Relaxed point defects in PAs3B4 (Pmc21)

Each is one defect in a periodic cell, named by the atoms that it adds and removes. Nearby atoms may have rearranged, and its site needn't be the most stable one. Unless it was free, the lattice is the bulk crystal's, which may come from another functional.

One P vacancy (As48B64P15, charge -3), loosely relaxed in r2SCAN:
127
Lattice="-6.6573 0 10.9515 -6.6573 0 -10.9515 -6.6573 -11.5275 0" pbc="T T T"
B -6.658 -1.916 -8.966
B -11.581 -10.575 -8.876
B -9.994 -7.59 -8.86
B -8.39 -4.818 -8.888
As -13.313 -11.511 -8.207
As -11.667 -8.619 -8.213
P -9.993 -5.742 -8.215
As -8.332 -2.865 -8.218
B -9.981 -5.766 -6.261
B -8.261 -2.889 -6.156
B -13.315 -11.442 -6.138
B -11.708 -8.653 -6.147
P -13.314 -9.586 -5.476
As -9.981 -9.602 -5.469
As -11.651 -6.698 -5.485
As -8.321 -6.695 -5.473
As -9.986 -3.851 -5.479
P -6.659 -3.823 -5.494
As -8.324 -0.936 -5.478
As -4.992 -0.936 -5.479
B -13.313 -9.573 -3.477
B -13.315 -3.818 -3.495
B -6.658 -3.842 -3.514
B -16.665 -9.651 -3.369
B -9.961 -9.649 -3.368
B -15.054 -6.67 -3.399
B -11.574 -6.668 -3.401
B -8.35 -6.656 -3.406
B -9.979 -3.902 -3.382
B -11.588 -0.913 -3.396
B -8.391 -0.921 -3.394
B -4.921 -0.92 -3.394
P -16.647 -11.502 -2.73
As -13.314 -11.512 -2.728
P -9.981 -11.5 -2.73
As -14.99 -8.623 -2.725
As -11.636 -8.621 -2.726
As -8.299 -8.598 -2.698
As -13.314 -5.748 -2.729
P -9.967 -5.747 -2.725
As -11.646 -2.867 -2.733
As -8.312 -2.879 -2.725
As -5.005 -2.877 -2.728
As -6.653 -5.722 -2.624
B -16.654 -11.486 -0.771
B -9.977 -11.488 -0.772
B -9.968 -5.706 -0.758
B -14.938 -8.592 -0.657
B -11.693 -8.59 -0.659
B -13.316 -5.801 -0.661
B -8.269 -2.875 -0.652
B -5.053 -2.88 -0.657
B -11.71 -2.844 -0.666
B -6.657 -0.058 -0.66
B -8.139 -8.533 -0.618
As -14.982 -10.554 -0.01
As -11.647 -10.553 -0.01
As -18.316 -10.536 -0.006
As -8.311 -10.537 -0.005
P -13.317 -7.663 -0.011
As -16.691 -7.64 -0.003
As -9.943 -7.635 -0.006
As -8.238 -4.858 -0.026
As -5.081 -4.868 -0.029
As -14.99 -4.806 -0.014
As -11.641 -4.805 -0.016
P -13.315 -1.907 -0.011
As -9.981 -1.883 -0.011
P -6.659 -1.923 -0.013
As -3.337 -1.887 -0.009
B -6.655 -8.04 0.147
B -6.664 -7.73 1.868
B -13.315 -7.679 1.984
B -8.403 -4.815 2.05
B -6.658 -1.922 1.985
B -15.044 -10.576 2.071
B -11.586 -10.578 2.07
B -8.389 -10.579 2.075
B -9.98 -7.588 2.088
B -11.585 -4.818 2.062
B -4.913 -4.816 2.051
B -9.979 -1.829 2.083
B -3.335 -1.83 2.083
P -16.643 -11.512 2.738
As -13.315 -11.516 2.743
P -9.987 -11.512 2.74
As -14.988 -8.622 2.739
As -11.642 -8.624 2.737
As -8.316 -8.626 2.743
As -6.656 -5.782 2.689
As -13.315 -5.746 2.737
P -9.981 -5.741 2.735
As -11.641 -2.865 2.732
As -8.325 -2.881 2.734
As -4.991 -2.881 2.734
B -16.643 -11.52 4.702
B -9.989 -11.522 4.704
B -9.996 -5.764 4.69
B -13.317 -11.44 4.812
B -8.265 -8.653 4.809
B -14.915 -8.646 4.801
B -11.717 -8.647 4.798
B -13.317 -5.68 4.798
B -6.661 -5.699 4.775
B -11.715 -2.888 4.794
B -8.262 -2.891 4.802
B -5.057 -2.89 4.801
P -13.315 -9.583 5.471
As -9.995 -9.603 5.481
As -11.655 -6.698 5.475
As -8.327 -6.697 5.47
As -9.991 -3.85 5.471
P -6.659 -3.84 5.454
As -8.323 -0.938 5.472
As -4.996 -0.937 5.473
B -13.316 -9.567 7.468
B -11.616 -6.656 7.541
B -9.993 -3.902 7.568
B -8.384 -0.914 7.554
As -13.316 -11.501 8.225
As -11.673 -8.599 8.247
P -10.003 -5.747 8.226
As -8.328 -2.868 8.219
B -10.005 -5.711 10.193
B -11.833 -8.543 10.331
B -8.263 -2.845 10.286
B -6.656 -0.049 10.294

One P vacancy (As48B64P15, charge -1), loosely relaxed in r2SCAN:
127
Lattice="-6.6573 0 10.9515 -6.6573 0 -10.9515 -6.6573 -11.5275 0" pbc="T T T"
B -11.679 -10.603 -8.955
B -6.684 -1.94 -8.976
B -8.399 -4.843 -8.876
B -9.993 -7.625 -8.839
As -11.631 -8.695 -8.21
P -9.994 -5.773 -8.204
As -8.341 -2.887 -8.212
As -6.664 -0.002 -8.235
B -13.273 -11.454 -6.172
B -9.978 -5.769 -6.243
B -11.686 -8.675 -6.148
B -8.252 -2.898 -6.149
As -4.859 -0.868 -5.64
P -13.294 -9.608 -5.489
As -9.92 -9.583 -5.484
As -11.64 -6.718 -5.483
As -8.299 -6.664 -5.452
As -9.979 -3.857 -5.476
P -6.634 -3.809 -5.494
As -8.28 -0.943 -5.495
B -13.312 -9.597 -3.489
B -13.317 -3.836 -3.49
B -6.647 -3.82 -3.497
B -4.894 -0.903 -3.479
B -16.635 -9.686 -3.382
B -9.968 -9.681 -3.386
B -15.042 -6.706 -3.394
B -11.58 -6.7 -3.4
B -8.376 -6.679 -3.383
B -9.981 -3.917 -3.381
B -11.567 -0.939 -3.386
B -8.373 -0.928 -3.415
As -4.982 -2.857 -2.763
P -9.98 -11.521 -2.74
As -14.98 -8.664 -2.709
As -11.641 -8.653 -2.734
As -8.314 -8.638 -2.726
As -13.315 -5.772 -2.729
P -9.983 -5.761 -2.727
As -6.648 -5.75 -2.723
As -11.648 -2.889 -2.731
As -8.318 -2.876 -2.736
P -9.973 -0.002 -2.732
As -6.648 -0.001 -2.744
B -16.64 -11.516 -0.789
B -10.002 -11.513 -0.775
B -9.993 -5.755 -0.768
B -11.719 -8.633 -0.662
B -8.261 -8.624 -0.662
B -13.325 -5.851 -0.658
B -6.656 -5.829 -0.656
B -11.729 -2.87 -0.675
B -8.265 -2.853 -0.67
B -5.062 -2.848 -0.683
B -14.936 -8.669 -0.631
B -6.691 -0.065 -0.649
As -18.322 -10.594 -0.014
As -11.676 -10.586 0.006
As -8.334 -10.581 -0.009
As -16.643 -7.675 0.016
P -13.333 -7.714 0.007
As -9.992 -7.672 0.003
P -6.655 -7.691 0
As -14.986 -4.82 -0.005
As -11.663 -4.825 -0.003
As -8.329 -4.809 -0.002
As -4.994 -4.808 -0.007
P -13.33 -1.929 -0.016
As -10.011 -1.906 -0.01
P -6.665 -1.916 0.001
As -3.338 -1.902 -0.005
As -15.046 -10.626 0.125
B -13.346 -7.755 2.003
B -6.656 -7.711 1.992
B -10.046 -1.915 2.016
B -6.675 -1.925 2.001
B -11.636 -10.602 2.09
B -8.418 -10.604 2.067
B -9.992 -7.613 2.097
B -11.61 -4.858 2.07
B -8.4 -4.821 2.074
B -4.935 -4.833 2.078
B -3.348 -1.849 2.092
As -8.328 -8.655 2.744
P -9.994 -5.762 2.744
As -6.663 -5.765 2.747
As -11.67 -2.881 2.721
As -5.007 -2.881 2.749
As -8.36 -2.834 2.741
P -3.361 -0.003 2.741
B -15.357 -10.78 2.802
As -15.026 -8.695 2.824
As -11.655 -8.653 2.755
As -13.339 -5.794 2.75
As -6.715 -0.01 2.826
B -16.241 -11.318 4.351
B -9.977 -5.766 4.703
B -3.298 -0.014 4.702
B -11.692 -8.66 4.82
B -8.244 -8.668 4.808
B -13.298 -5.668 4.815
B -6.65 -5.695 4.812
B -11.692 -2.865 4.782
B -8.251 -2.883 4.803
B -5.046 -2.902 4.813
B -13.227 -11.471 4.87
B -14.875 -8.589 4.865
P -13.284 -9.592 5.495
As -9.967 -9.626 5.477
As -11.64 -6.702 5.474
As -8.316 -6.714 5.474
As -9.978 -3.843 5.462
P -6.654 -3.838 5.465
As -4.938 -0.958 5.497
As -8.26 -0.923 5.468
B -13.297 -9.588 7.483
B -8.383 -0.921 7.545
B -11.581 -6.692 7.554
B -9.984 -3.917 7.559
As -11.632 -8.641 8.229
P -9.983 -5.763 8.219
As -8.327 -2.879 8.209
As -6.65 -0.001 8.22
B -9.99 -5.76 10.182
B -11.705 -8.628 10.288
B -8.271 -2.865 10.276
B -6.669 -0.076 10.276

One P vacancy (As48B64P15, charge -2, atomic moments summing to 0.6 μB), loosely relaxed in r2SCAN:
127
Lattice="-6.6573 0 10.9515 -6.6573 0 -10.9515 -6.6573 -11.5275 0" pbc="T T T"
B -6.648 -1.929 -8.961
B -9.944 -7.635 -8.86
B -8.368 -4.834 -8.879
As -13.284 -11.522 -8.212
As -11.605 -8.681 -8.219
P -9.962 -5.775 -8.215
As -8.312 -2.88 -8.211
B -9.967 -5.777 -6.255
B -11.687 -8.666 -6.156
B -13.3 -11.459 -6.148
B -8.247 -2.9 -6.147
P -13.292 -9.601 -5.49
As -9.968 -9.647 -5.514
As -11.634 -6.714 -5.488
As -8.306 -6.72 -5.489
As -9.973 -3.858 -5.482
P -6.645 -3.836 -5.482
As -8.305 -0.944 -5.483
As -4.971 -0.939 -5.496
B -13.301 -9.586 -3.495
B -13.296 -3.821 -3.491
B -6.647 -3.822 -3.483
B -16.624 -9.674 -3.393
B -9.969 -9.679 -3.407
B -15.029 -6.685 -3.416
B -11.569 -6.69 -3.405
B -8.371 -6.69 -3.404
B -9.97 -3.909 -3.384
B -11.562 -0.927 -3.41
B -8.371 -0.919 -3.405
B -4.916 -0.917 -3.409
P -16.632 -11.52 -2.741
As -13.305 -11.512 -2.722
P -9.972 -11.519 -2.74
As -14.966 -8.633 -2.74
As -11.628 -8.644 -2.739
As -8.31 -8.644 -2.737
As -13.301 -5.755 -2.736
P -9.969 -5.755 -2.736
As -6.645 -5.755 -2.729
As -11.63 -2.87 -2.729
As -8.314 -2.866 -2.724
As -4.979 -2.866 -2.733
B -16.617 -11.491 -0.806
B -9.977 -11.499 -0.777
B -9.968 -5.74 -0.774
B -14.905 -8.637 -0.692
B -11.697 -8.62 -0.67
B -8.243 -8.615 -0.669
B -13.297 -5.828 -0.667
B -6.643 -5.822 -0.66
B -11.689 -2.841 -0.663
B -8.257 -2.832 -0.654
B -5.053 -2.838 -0.664
B -6.677 -0.03 -0.657
As -18.271 -10.591 0.021
As -11.648 -10.573 0.006
As -8.304 -10.571 -0.006
As -16.62 -7.667 -0.003
P -13.307 -7.689 -0.015
As -9.971 -7.657 -0.004
P -6.636 -7.682 -0.004
As -14.965 -4.807 -0.009
As -11.634 -4.8 -0.007
As -8.307 -4.791 -0.001
As -4.978 -4.798 -0.004
P -13.302 -1.914 -0.008
As -9.979 -1.854 0.023
P -6.656 -1.885 0.004
As -3.318 -1.889 -0.005
As -15.015 -10.555 0.076
B -13.296 -7.709 1.985
B -6.619 -7.698 1.993
B -6.656 -1.872 2.001
B -18.138 -10.671 2.119
B -11.559 -10.601 2.094
B -8.358 -10.595 2.076
B -9.956 -7.596 2.092
B -11.566 -4.824 2.071
B -8.368 -4.794 2.08
B -4.906 -4.822 2.076
B -3.314 -1.836 2.092
B -9.988 -1.711 2.134
P -9.958 -11.515 2.739
As -14.931 -8.718 2.732
As -11.614 -8.638 2.738
As -8.295 -8.64 2.737
As -13.297 -5.768 2.742
As -6.637 -5.753 2.74
P -9.963 -5.747 2.738
As -11.627 -2.861 2.739
As -4.99 -2.852 2.739
As -8.334 -2.822 2.739
As -13.329 -11.43 2.763
B -10.325 -0.184 2.876
B -9.984 -0.014 4.565
B -9.971 -5.763 4.698
B -3.31 -0.009 4.698
B -13.278 -11.46 4.813
B -14.893 -8.676 4.797
B -11.694 -8.662 4.803
B -8.238 -8.661 4.801
B -13.301 -5.694 4.809
B -6.637 -5.684 4.806
B -11.705 -2.897 4.803
B -8.243 -2.886 4.8
B -5.039 -2.894 4.801
As -8.325 -0.926 5.434
P -13.291 -9.605 5.475
As -9.966 -9.618 5.467
As -11.632 -6.709 5.469
As -8.303 -6.702 5.461
As -9.97 -3.846 5.468
P -6.644 -3.828 5.463
As -4.977 -0.945 5.471
B -13.292 -9.587 7.468
B -8.374 -0.919 7.526
B -11.57 -6.69 7.553
B -9.974 -3.908 7.565
As -13.298 -11.523 8.218
As -11.626 -8.644 8.228
P -9.97 -5.754 8.215
As -8.311 -2.868 8.209
B -9.974 -5.747 10.177
B -11.692 -8.63 10.296
B -8.247 -2.85 10.278
B -6.633 -0.057 10.287

One As vacancy (As47B64P16, charge -1, atomic moments summing to 1 μB), loosely relaxed in r2SCAN:
127
Lattice="-6.6573 0 10.9515 -6.6573 0 -10.9515 -6.6573 -11.5275 0" pbc="T T T"
B -6.656 -1.93 -8.957
B -11.582 -10.581 -8.88
B -8.39 -4.835 -8.871
B -9.988 -7.585 -8.714
As -13.307 -11.522 -8.208
As -11.639 -8.627 -8.227
P -9.986 -5.76 -8.195
As -8.324 -2.882 -8.205
B -9.989 -5.759 -6.234
B -13.312 -11.457 -6.141
B -11.717 -8.666 -6.15
B -8.26 -2.901 -6.138
P -13.311 -9.604 -5.482
As -9.987 -9.62 -5.481
As -11.652 -6.712 -5.477
As -8.325 -6.711 -5.477
As -9.987 -3.851 -5.463
P -6.658 -3.84 -5.476
As -8.32 -0.945 -5.477
As -4.992 -0.95 -5.476
B -13.314 -9.593 -3.493
B -13.313 -3.831 -3.48
B -6.658 -3.832 -3.48
B -16.643 -9.673 -3.374
B -9.984 -9.68 -3.382
B -15.042 -6.7 -3.399
B -11.587 -6.693 -3.396
B -8.385 -6.693 -3.396
B -9.985 -3.911 -3.371
B -11.584 -0.926 -3.396
B -8.384 -0.927 -3.396
B -4.928 -0.936 -3.393
P -16.642 -11.519 -2.729
As -13.314 -11.522 -2.725
As -14.981 -8.641 -2.717
As -11.646 -8.645 -2.727
As -8.323 -8.646 -2.727
As -13.317 -5.763 -2.724
P -9.986 -5.761 -2.729
As -6.655 -5.764 -2.725
As -11.647 -2.875 -2.724
As -8.324 -2.877 -2.724
As -4.986 -2.891 -2.721
P -3.328 -0.001 -2.731
B -16.64 -11.497 -0.771
B -9.985 -11.518 -0.77
B -9.986 -5.747 -0.768
B -14.791 -8.652 -0.716
B -11.698 -8.615 -0.661
B -8.272 -8.615 -0.661
B -13.307 -5.835 -0.659
B -6.665 -5.832 -0.658
B -11.708 -2.853 -0.66
B -8.26 -2.852 -0.66
B -5.051 -2.881 -0.658
B -6.659 -0.065 -0.657
As -11.65 -10.574 -0.003
As -8.32 -10.573 -0.002
As -18.289 -10.535 -0.005
As -14.989 -10.54 -0.005
P -13.306 -7.689 -0.01
As -9.986 -7.662 0.001
P -6.664 -7.685 -0.01
As -14.995 -4.869 0.005
As -4.978 -4.865 0.005
As -11.651 -4.809 -0.002
As -8.322 -4.807 -0.002
P -13.314 -1.927 0.002
As -9.985 -1.886 0.002
P -6.655 -1.927 0.002
As -3.329 -1.912 0.002
B -13.314 -7.693 1.983
B -6.661 -7.693 1.983
B -6.657 -1.929 1.995
B -15.046 -10.582 2.072
B -11.584 -10.594 2.077
B -8.384 -10.593 2.077
B -9.986 -7.608 2.095
B -11.585 -4.829 2.079
B -8.386 -4.828 2.078
B -4.925 -4.835 2.081
B -9.986 -1.838 2.096
B -3.327 -1.844 2.097
P -16.643 -11.518 2.741
As -13.319 -11.52 2.744
P -9.984 -11.524 2.745
As -14.994 -8.628 2.723
As -11.651 -8.642 2.744
As -8.323 -8.643 2.747
As -13.316 -5.763 2.747
P -9.986 -5.762 2.744
As -6.657 -5.764 2.747
As -11.645 -2.878 2.75
As -8.326 -2.878 2.748
As -4.988 -2.882 2.746
B -9.987 -5.778 4.704
B -9.986 -0.009 4.703
B -3.329 -0.009 4.706
B -13.318 -11.456 4.811
B -14.914 -8.666 4.801
B -11.714 -8.667 4.808
B -8.259 -8.667 4.811
B -13.316 -5.694 4.814
B -6.66 -5.694 4.814
B -11.711 -2.904 4.814
B -8.261 -2.903 4.813
B -5.055 -2.899 4.812
P -13.319 -9.603 5.468
As -9.987 -9.62 5.481
As -11.654 -6.713 5.474
As -8.321 -6.714 5.476
As -9.986 -3.865 5.481
P -6.657 -3.839 5.475
As -8.323 -0.948 5.477
As -4.996 -0.945 5.474
B -13.313 -9.593 7.457
B -11.586 -6.7 7.549
B -9.985 -3.933 7.579
B -8.384 -0.935 7.558
As -13.313 -11.52 8.227
As -11.648 -8.638 8.235
P -9.986 -5.794 8.238
As -8.327 -2.892 8.23
B -11.824 -8.637 10.238
B -9.99 -5.755 10.167
B -8.264 -2.88 10.293
B -6.652 -0.062 10.293

One As vacancy (As47B64P16, charge -2, atomic moments summing to 0.5 μB), loosely relaxed in r2SCAN:
127
Lattice="-6.6573 0 10.9515 -6.6573 0 -10.9515 -6.6573 -11.5275 0" pbc="T T T"
B -6.659 -1.931 -8.958
B -11.58 -10.581 -8.877
B -8.397 -4.844 -8.884
B -9.98 -7.606 -8.784
As -13.306 -11.522 -8.207
As -11.618 -8.623 -8.235
P -9.983 -5.796 -8.22
As -8.325 -2.892 -8.21
B -9.988 -5.766 -6.256
B -11.72 -8.67 -6.156
B -13.315 -11.454 -6.139
B -8.262 -2.903 -6.141
P -13.311 -9.602 -5.474
As -9.985 -9.617 -5.481
As -11.649 -6.715 -5.483
As -8.326 -6.715 -5.484
As -9.986 -3.86 -5.466
P -6.658 -3.841 -5.479
As -8.32 -0.947 -5.477
As -4.994 -0.947 -5.476
B -13.328 -9.585 -3.483
B -13.313 -3.83 -3.481
B -6.657 -3.828 -3.482
B -16.637 -9.668 -3.363
B -9.988 -9.676 -3.38
B -15.049 -6.698 -3.391
B -11.588 -6.692 -3.398
B -8.385 -6.691 -3.401
B -9.984 -3.911 -3.372
B -11.581 -0.926 -3.394
B -8.384 -0.927 -3.394
B -4.933 -0.932 -3.391
P -16.64 -11.516 -2.725
As -13.318 -11.516 -2.716
P -9.987 -11.526 -2.73
As -14.989 -8.631 -2.676
As -11.654 -8.641 -2.72
As -8.323 -8.643 -2.726
As -13.32 -5.763 -2.722
P -9.987 -5.762 -2.73
As -6.655 -5.761 -2.726
As -11.646 -2.877 -2.722
As -8.324 -2.877 -2.723
As -4.985 -2.888 -2.72
B -16.632 -11.493 -0.767
B -9.988 -11.516 -0.768
B -9.987 -5.748 -0.767
B -14.845 -8.633 -0.667
B -11.71 -8.605 -0.651
B -8.265 -8.611 -0.657
B -13.318 -5.843 -0.656
B -6.657 -5.83 -0.659
B -11.708 -2.855 -0.657
B -8.255 -2.852 -0.658
B -5.057 -2.882 -0.653
B -6.669 -0.068 -0.647
As -11.655 -10.571 -0.002
As -8.319 -10.572 -0.002
As -18.286 -10.54 0
As -14.982 -10.524 -0.001
P -13.333 -7.702 -0.01
As -9.985 -7.666 0
P -6.658 -7.684 -0.009
As -15.011 -4.87 -0.007
As -4.963 -4.863 -0.007
As -11.659 -4.815 -0.004
As -8.319 -4.809 -0.004
P -13.313 -1.923 0.001
As -9.983 -1.885 0.001
P -6.648 -1.923 0.001
As -3.328 -1.913 0.001
B -13.319 -7.702 1.983
B -6.652 -7.699 1.985
B -6.649 -1.929 1.994
B -15.042 -10.58 2.073
B -11.584 -10.593 2.08
B -8.383 -10.594 2.079
B -9.984 -7.612 2.095
B -11.588 -4.833 2.077
B -8.383 -4.831 2.077
B -4.916 -4.844 2.07
B -9.984 -1.838 2.097
B -3.325 -1.846 2.097
P -16.639 -11.517 2.741
As -13.319 -11.52 2.746
P -9.985 -11.525 2.746
As -15.009 -8.623 2.72
As -11.653 -8.641 2.747
As -8.318 -8.643 2.748
As -13.321 -5.769 2.741
P -9.984 -5.764 2.743
As -6.65 -5.766 2.743
As -11.647 -2.879 2.745
As -8.32 -2.877 2.744
As -4.984 -2.892 2.742
B -9.985 -5.777 4.703
B -9.987 -0.007 4.703
B -3.328 -0.006 4.709
B -13.313 -11.454 4.814
B -14.906 -8.672 4.796
B -11.71 -8.666 4.811
B -8.257 -8.666 4.813
B -13.317 -5.696 4.809
B -6.658 -5.696 4.812
B -11.712 -2.901 4.808
B -8.258 -2.901 4.808
B -5.052 -2.903 4.811
P -13.315 -9.602 5.477
As -9.984 -9.616 5.489
As -11.653 -6.711 5.477
As -8.32 -6.713 5.483
As -9.985 -3.859 5.472
P -6.656 -3.841 5.473
As -8.322 -0.946 5.475
As -4.995 -0.948 5.475
B -13.305 -9.59 7.464
B -11.58 -6.691 7.552
B -9.986 -3.927 7.564
B -8.383 -0.933 7.559
As -13.311 -11.519 8.23
As -11.64 -8.63 8.245
P -9.988 -5.771 8.243
As -8.327 -2.89 8.23
B -11.833 -8.649 10.246
B -9.996 -5.749 10.153
B -8.256 -2.881 10.297
B -6.646 -0.061 10.297

One B vacancy (As48B63P16, charge -3), relaxed in r2SCAN:
127
Lattice="-6.6573 0 10.9515 -6.6573 0 -10.9515 -6.6573 -11.5275 0" pbc="T T T"
B -11.573 -10.57 -8.851
B -8.398 -4.84 -8.865
B -6.658 -1.928 -8.946
B -10.021 -7.634 -8.836
As -13.314 -11.513 -8.208
As -11.773 -8.593 -8.241
P -10.008 -5.776 -8.212
As -8.333 -2.882 -8.208
B -9.998 -5.78 -6.251
B -11.706 -8.676 -6.169
B -13.318 -11.454 -6.14
B -8.265 -2.902 -6.144
P -13.317 -9.596 -5.486
As -10.003 -9.62 -5.482
As -11.666 -6.718 -5.486
As -8.33 -6.715 -5.485
As -9.991 -3.864 -5.476
P -6.658 -3.836 -5.491
As -8.325 -0.947 -5.479
As -4.996 -0.947 -5.481
B -13.314 -9.593 -3.488
B -13.315 -3.818 -3.47
B -6.656 -3.827 -3.506
B -16.646 -9.69 -3.395
B -9.982 -9.688 -3.396
B -15.047 -6.694 -3.403
B -11.582 -6.694 -3.401
B -8.384 -6.697 -3.406
B -9.986 -3.921 -3.378
B -11.586 -0.93 -3.394
B -8.389 -0.933 -3.397
B -4.925 -0.932 -3.397
P -16.645 -11.524 -2.727
As -13.315 -11.525 -2.725
P -9.985 -11.523 -2.727
As -8.334 -8.653 -2.735
As -14.986 -8.648 -2.729
As -11.642 -8.647 -2.728
As -13.315 -5.762 -2.724
P -9.983 -5.768 -2.726
As -6.657 -5.752 -2.74
As -11.645 -2.878 -2.717
As -8.322 -2.885 -2.728
As -4.992 -2.883 -2.728
B -16.652 -11.512 -0.767
B -9.976 -11.51 -0.767
B -9.975 -5.756 -0.763
B -14.926 -8.616 -0.662
B -11.704 -8.617 -0.662
B -8.233 -8.607 -0.689
B -6.656 -5.854 -0.693
B -13.315 -5.833 -0.656
B -11.71 -2.859 -0.652
B -8.258 -2.87 -0.66
B -5.055 -2.868 -0.66
B -6.657 -0.068 -0.658
As -18.309 -10.556 0.011
As -14.983 -10.574 0
As -11.646 -10.574 0.002
As -8.319 -10.556 0.014
As -16.665 -7.673 0.012
P -13.315 -7.69 0.004
As -9.965 -7.675 0.014
P -6.655 -7.677 -0.02
As -14.987 -4.818 0.004
As -11.643 -4.819 0.004
As -8.301 -4.826 0.011
As -5.012 -4.824 0.012
P -13.315 -1.916 0.007
As -9.982 -1.9 0.01
P -6.658 -1.925 0.001
As -3.334 -1.898 0.01
B -13.317 -7.712 2.001
B -6.659 -1.935 2
B -15.049 -10.593 2.083
B -11.583 -10.593 2.085
B -8.402 -10.573 2.102
B -9.953 -7.636 2.118
B -11.573 -4.842 2.087
B -8.352 -4.838 2.1
B -4.96 -4.835 2.1
B -9.974 -1.839 2.107
B -3.342 -1.839 2.107
P -16.654 -11.524 2.74
P -9.978 -11.525 2.742
As -15.005 -8.636 2.738
As -11.629 -8.635 2.739
As -8.207 -8.601 2.717
As -6.655 -5.867 2.749
As -13.315 -5.771 2.744
P -9.963 -5.777 2.74
As -11.64 -2.883 2.743
As -8.325 -2.896 2.747
As -4.992 -2.895 2.746
As -6.659 0.001 2.746
B -9.979 -5.78 4.701
B -9.989 -0.007 4.7
B -3.332 -0.009 4.701
B -13.318 -11.458 4.813
B -14.925 -8.672 4.802
B -11.71 -8.672 4.803
B -8.273 -8.678 4.787
B -13.317 -5.697 4.81
B -6.66 -5.66 4.809
B -11.71 -2.902 4.806
B -8.258 -2.9 4.815
B -5.061 -2.901 4.814
P -13.318 -9.602 5.465
As -9.976 -9.622 5.473
As -11.648 -6.716 5.466
As -8.311 -6.718 5.465
As -9.985 -3.864 5.476
P -6.659 -3.838 5.491
As -8.328 -0.947 5.474
As -4.994 -0.948 5.474
B -13.315 -9.59 7.461
B -11.586 -6.698 7.545
B -9.986 -3.92 7.574
B -8.386 -0.929 7.557
As -13.315 -11.519 8.231
As -11.637 -8.653 8.214
P -9.989 -5.767 8.225
As -8.328 -2.878 8.234
B -9.997 -5.755 10.187
B -11.736 -8.608 10.258
B -8.263 -2.858 10.299
B -6.657 -0.06 10.301

One B vacancy (As48B63P16, charge -2, atomic moments summing to 0.6 μB), relaxed in r2SCAN:
127
Lattice="-6.6573 0 10.9515 -6.6573 0 -10.9515 -6.6573 -11.5275 0" pbc="T T T"
B -6.659 -1.916 -8.952
B -11.576 -10.558 -8.864
B -8.395 -4.833 -8.869
B -9.989 -7.631 -8.842
As -13.309 -11.499 -8.21
As -11.72 -8.569 -8.229
P -9.993 -5.778 -8.208
As -8.327 -2.877 -8.207
B -11.697 -8.672 -6.161
B -9.994 -5.779 -6.247
B -13.316 -11.448 -6.142
B -8.263 -2.899 -6.144
P -13.312 -9.592 -5.488
As -9.994 -9.623 -5.479
As -11.656 -6.72 -5.473
As -8.327 -6.715 -5.484
As -9.987 -3.864 -5.474
P -6.659 -3.836 -5.487
As -8.321 -0.945 -5.48
As -4.997 -0.945 -5.48
B -13.314 -9.592 -3.489
B -13.316 -3.821 -3.469
B -6.658 -3.83 -3.5
B -16.642 -9.689 -3.396
B -9.982 -9.691 -3.395
B -15.048 -6.695 -3.39
B -11.583 -6.695 -3.394
B -8.387 -6.698 -3.406
B -9.985 -3.92 -3.377
B -11.585 -0.931 -3.398
B -8.386 -0.934 -3.398
B -4.927 -0.933 -3.396
As -13.315 -11.525 -2.727
As -14.984 -8.65 -2.729
As -11.642 -8.65 -2.731
As -8.336 -8.655 -2.743
As -13.315 -5.763 -2.721
P -9.983 -5.767 -2.725
As -6.659 -5.758 -2.736
As -11.645 -2.879 -2.72
As -8.322 -2.886 -2.728
As -4.993 -2.885 -2.726
P -9.985 0 -2.731
P -3.328 0 -2.728
B -16.648 -11.513 -0.77
B -9.979 -11.513 -0.767
B -9.98 -5.756 -0.764
B -14.923 -8.621 -0.664
B -11.707 -8.62 -0.666
B -8.243 -8.612 -0.7
B -6.66 -5.86 -0.681
B -13.316 -5.832 -0.655
B -11.711 -2.859 -0.656
B -8.259 -2.872 -0.659
B -5.056 -2.872 -0.658
B -6.657 -0.071 -0.659
As -18.305 -10.561 0.004
As -14.98 -10.577 -0.001
As -11.648 -10.577 -0.002
As -8.317 -10.558 0
As -16.658 -7.678 0.008
P -13.315 -7.69 -0.001
As -9.973 -7.675 0.005
P -6.658 -7.707 -0.022
As -14.986 -4.818 0.003
As -11.647 -4.817 0.003
As -8.307 -4.83 0.008
As -5.012 -4.834 0.009
P -13.315 -1.915 0.002
As -9.983 -1.902 0.005
P -6.658 -1.929 0
As -3.332 -1.903 0.006
B -13.315 -7.706 1.995
B -6.659 -1.943 1.997
B -15.042 -10.596 2.079
B -11.584 -10.593 2.079
B -8.376 -10.548 2.082
B -9.987 -7.619 2.106
B -8.372 -4.858 2.092
B -4.957 -4.875 2.092
B -11.587 -4.829 2.084
B -9.979 -1.842 2.1
B -3.334 -1.842 2.099
P -16.648 -11.519 2.741
P -9.975 -11.51 2.74
As -14.985 -8.642 2.74
As -11.643 -8.64 2.741
As -8.264 -8.552 2.732
As -13.318 -5.767 2.744
P -9.99 -5.767 2.745
As -11.647 -2.874 2.745
As -6.656 -0.005 2.746
As -6.679 -5.853 2.796
As -8.323 -2.9 2.751
As -5 -2.905 2.751
B -9.986 -5.777 4.706
B -9.989 -0.008 4.7
B -3.327 -0.006 4.699
B -13.316 -11.461 4.812
B -14.92 -8.672 4.804
B -11.71 -8.67 4.804
B -8.268 -8.664 4.796
B -13.318 -5.695 4.809
B -6.662 -5.673 4.837
B -11.713 -2.898 4.808
B -8.26 -2.904 4.817
B -5.059 -2.905 4.816
P -13.315 -9.605 5.466
As -9.978 -9.621 5.47
As -11.652 -6.715 5.47
As -8.323 -6.713 5.486
As -9.99 -3.862 5.479
P -6.66 -3.835 5.494
As -8.327 -0.948 5.473
As -4.991 -0.948 5.471
B -13.315 -9.593 7.46
B -11.588 -6.699 7.549
B -9.988 -3.921 7.576
B -8.386 -0.931 7.555
As -13.314 -11.523 8.225
As -11.636 -8.656 8.209
P -9.991 -5.768 8.228
As -8.329 -2.88 8.233
B -9.995 -5.759 10.189
B -11.729 -8.615 10.253
B -8.261 -2.859 10.296
B -6.654 -0.06 10.293
